Relaxed crystal structures

Ca3NiP2 (Pnma), relaxed in r2SCAN+rVV10:
{"group": "Pnma", "cell": {"a": 11.051, "b": 4.076, "c": 11.272}, "sites": [["Ca", "4c", 0.0592, 0.25, 0.1224], ["Ca", "4c", 0.2083, 0.25, 0.8052], ["Ca", "4c", 0.3795, 0.25, 0.0545], ["Ni", "4c", 0.1276, 0.25, 0.3623], ["P", "4c", 0.302, 0.25, 0.4847], ["P", "4c", 0.4691, 0.25, 0.8154]]}

Ba3NiP2 (Pnma), relaxed in r2SCAN+rVV10:
{"group": "Pnma", "cell": {"a": 12.445, "b": 4.373, "c": 12.408}, "sites": [["Ba", "4c", 0.0608, 0.25, 0.1221], ["Ba", "4c", 0.2056, 0.25, 0.7995], ["Ba", "4c", 0.3815, 0.25, 0.0554], ["Ni", "4c", 0.1246, 0.25, 0.3607], ["P", "4c", 0.2943, 0.25, 0.4779], ["P", "4c", 0.4545, 0.25, 0.8178]]}

Na3TaP2 (Ibam), relaxed in r2SCAN+rVV10:
{"group": "Ibam", "cell": {"a": 6.559, "b": 13.535, "c": 6.047}, "sites": [["Ta", "4a", 0, 0, 0.25], ["Na", "4b", 0.5, 0, 0.25], ["Na", "8j", 0.2728, 0.3142, 0], ["P", "8j", 0.2035, 0.1049, 0]]}

KSi3P2 (C2/m), relaxed in r2SCAN+rVV10:
{"group": "C2/m", "cell": {"a": 12.688, "b": 3.597, "c": 12.661, "beta": 113.31}, "sites": [["K", "4i", 0.0865, 0, 0.4135], ["Si", "4i", 0.9889, 0, 0.0869], ["Si", "4i", 0.7659, 0, 0.2329], ["Si", "4i", 0.7939, 0, 0.0585], ["P", "4i", 0.575, 0, 0.1961], ["P", "4i", 0.3365, 0, 0.3456]]}

CsSi3P2 (C2/m), relaxed in r2SCAN+rVV10:
{"group": "C2/m", "cell": {"a": 12.823, "b": 3.633, "c": 13.369, "beta": 113.21}, "sites": [["Cs", "4i", 0.0927, 0, 0.4147], ["Si", "4i", 0.9879, 0, 0.0818], ["Si", "4i", 0.7626, 0, 0.2187], ["Si", "4i", 0.7937, 0, 0.0548], ["P", "4i", 0.5733, 0, 0.1837], ["P", "4i", 0.3312, 0, 0.325]]}

TlSi3P2 (C2/m), relaxed in r2SCAN+rVV10:
{"group": "C2/m", "cell": {"a": 12.601, "b": 3.568, "c": 13.038, "beta": 117.06}, "sites": [["Tl", "4i", 0.1047, 0, 0.4247], ["Si", "4i", 0.997, 0, 0.0885], ["Si", "4i", 0.784, 0, 0.232], ["Si", "4i", 0.7985, 0, 0.0584], ["P", "4i", 0.5909, 0, 0.2009], ["P", "4i", 0.3681, 0, 0.345]]}

CsSi3P2 (Fdd2), relaxed in r2SCAN+rVV10:
{"group": "Fdd2", "cell": {"a": 12.794, "b": 50.17, "c": 3.63}, "sites": [["Cs", "16b", 0.922, 0.1013, 0.03], ["Si", "16b", 0.9543, 0.02, 0.0117], ["Si", "16b", 0.6731, 0.0537, 0.0052], ["Si", "16b", 0.771, 0.0134, 0.0065], ["P", "16b", 0.4978, 0.045, 0.0121], ["P", "16b", 0.198, 0.0797, 0.0043]]}

CsSi3P2 (Cmc21), relaxed in r2SCAN+rVV10:
{"group": "Cmc2_1", "cell": {"a": 3.632, "b": 12.795, "c": 25.054}, "sites": [["Cs", "4a", 0, 0.7945, 0.2068], ["Cs", "4a", 0, 0.9509, 0.801], ["Si", "4a", 0, 0.8253, 0.0419], ["Si", "4a", 0, 0.9169, 0.9617], ["Si", "4a", 0, 0.5447, 0.1074], ["Si", "4a", 0, 0.1988, 0.8925], ["Si", "4a", 0, 0.6426, 0.0269], ["Si", "4a", 0, 0.1006, 0.9731], ["P", "4a", 0, 0.3687, 0.0921], ["P", "4a", 0, 0.3732, 0.9117], ["P", "4a", 0, 0.0719, 0.1589], ["P", "4a", 0, 0.6759, 0.8399]]}

CsSi3P2 (C2/m), relaxed in r2SCAN+rVV10:
{"group": "C2/m", "cell": {"a": 12.792, "b": 3.632, "c": 25.857, "beta": 104.04}, "sites": [["Cs", "4i", 0.0225, 0, 0.2045], ["Cs", "4i", 0.3229, 0, 0.2995], ["Si", "4i", 0.974, 0, 0.0402], ["Si", "4i", 0.7257, 0, 0.107], ["Si", "4i", 0.7842, 0, 0.0268], ["Si", "4i", 0.4346, 0, 0.4601], ["Si", "4i", 0.12, 0, 0.3922], ["Si", "4i", 0.2577, 0, 0.473], ["P", "4i", 0.5419, 0, 0.0904], ["P", "4i", 0.2768, 0, 0.1587], ["P", "4i", 0.954, 0, 0.4103], ["P", "4i", 0.6183, 0, 0.3399]]}

CsSi3P2 (Amm2), relaxed in r2SCAN+rVV10:
{"group": "Amm2", "cell": {"a": 3.625, "b": 20.199, "c": 26.153}, "sites": [["Cs", "4e", 0.5, 0.1096, 0.3843], ["Cs", "2a", 0, 0, 0.5507], ["Cs", "4e", 0.5, 0.2816, 0.2843], ["Cs", "2a", 0, 0, 0.7195], ["Si", "2a", 0, 0, 0.1155], ["Si", "4d", 0, 0.0903, 0.0575], ["Si", "4d", 0, 0.0588, 0.9705], ["Si", "2b", 0.5, 0, 0.1715], ["Si", "4e", 0.5, 0.1565, 0.0742], ["Si", "4e", 0.5, 0.0985, 0.2217], ["Si", "4e", 0.5, 0.1849, 0.1594], ["Si", "4e", 0.5, 0.248, 1.0206], ["Si", "4e", 0.5, 0.2075, 0.9357], ["Si", "4d", 0, 0.3351, 0.1181], ["P", "4e", 0.5, 0.0953, 0.9248], ["P", "4d", 0, 0.1129, 0.2718], ["P", "4d", 0, 0.2508, 0.1741], ["P", "4d", 0, 0.3165, 0.0313], ["P", "4d", 0, 0.2462, 0.8949], ["P", "4e", 0.5, 0.3967, 0.1377]]}
